Relaxed crystal structures

Ba3PbO4 (R3m), relaxed in r2SCAN+rVV10:
{"group": "R3m", "cell": {"a": 7.798, "c": 9.271}, "sites": [["Ba", "9b", 0.166, 0.834, 0.3333], ["Pb", "3a", 0, 0, 0.0044], ["O", "9b", 0.8615, 0.1385, 0.1364], ["O", "3a", 0, 0, 0.5017]]}

Ba2PbO3 (P321), relaxed in r2SCAN+rVV10:
{"group": "P321", "cell": {"a": 6.491, "c": 6.693}, "sites": [["Ba", "3e", 0.6595, 0, 0], ["Ba", "1b", 0, 0, 0.5], ["Pb", "2d", "1/3", "2/3", 0.4343], ["O", "6g", 0.309, 0.9541, 0.2429]]}

Ba2PbO3 (Cm), relaxed in r2SCAN+rVV10:
{"group": "Cm", "cell": {"a": 6.878, "b": 11.218, "c": 3.852, "beta": 125.81}, "sites": [["Ba", "4b", 0, 0.3359, 0], ["Pb", "2a", 0.0025, 0, 0.9079], ["O", "4b", 0.0119, 0.1709, 0.5331], ["O", "2a", 0.3861, 0, 0.3762]]}

BaPbO2 (C2/m), relaxed in r2SCAN+rVV10:
{"group": "C2/m", "cell": {"a": 7.489, "b": 7.821, "c": 5.413, "beta": 87.41}, "sites": [["Ba", "4h", 0, 0.2547, 0.5], ["Pb", "4i", 0.233, 0, -0.0027], ["O", "4g", 0, 0.1889, 0], ["O", "4i", 0.2438, 0, 0.4035]]}

BaPbO2 (Pm), relaxed in r2SCAN:
{"group": "Pm", "cell": {"a": 3.909, "b": 3.759, "c": 5.449, "beta": 93.99}, "sites": [["Ba", "1b", 0.49, 0.5, 0.5], ["Pb", "1a", -0.019, 0, 0.0067], ["O", "1b", 0.3353, 0.5, 0.0069], ["O", "1a", -0.0022, 0, 0.4109]]}

Ba2PbO3 (P-1), relaxed in r2SCAN+rVV10:
{"group": "P-1", "cell": {"a": 5.543, "b": 5.475, "c": 8.377, "alpha": 90.24, "beta": 71.36, "gamma": 91.52}, "sites": [["Ba", "2i", 0.6721, 0.512, 0.1603], ["Ba", "1f", 0.5, 0, 0.5], ["Ba", "1g", 0, 0.5, 0.5], ["Pb", "2i", 0.159, 0.001, 0.1665], ["O", "2i", 0.7621, 0.0146, 0.1715], ["O", "2i", 0.1676, 0.6002, 0.1668], ["O", "1b", 0, 0, 0.5], ["O", "1h", 0.5, 0.5, 0.5]]}

BaPbO2 (Fdd2), relaxed in r2SCAN:
{"group": "Fdd2", "cell": {"a": 7.952, "b": 10.671, "c": 7.552}, "sites": [["Ba", "8a", 0, 0, 0.495], ["Pb", "8a", 0, 0, 0.0008], ["O", "16b", 0.2018, -0.0013, 0.2035]]}

Ba2PbO3 (P2), relaxed in r2SCAN+rVV10:
{"group": "P2", "cell": {"a": 5.537, "b": 5.484, "c": 8.387, "beta": 71.53}, "sites": [["Ba", "2e", 0.6721, 0.505, 0.1604], ["Ba", "1d", 0.5, 0.0011, 0.5], ["Ba", "1b", 0, 0.5031, 0.5], ["Pb", "2e", 0.1544, -0.0013, 0.1698], ["O", "2e", 0.7574, 0.0028, 0.1717], ["O", "2e", 0.1738, 0.5984, 0.1679], ["O", "1b", 0, 0.9982, 0.5], ["O", "1d", 0.5, 0.5045, 0.5]]}
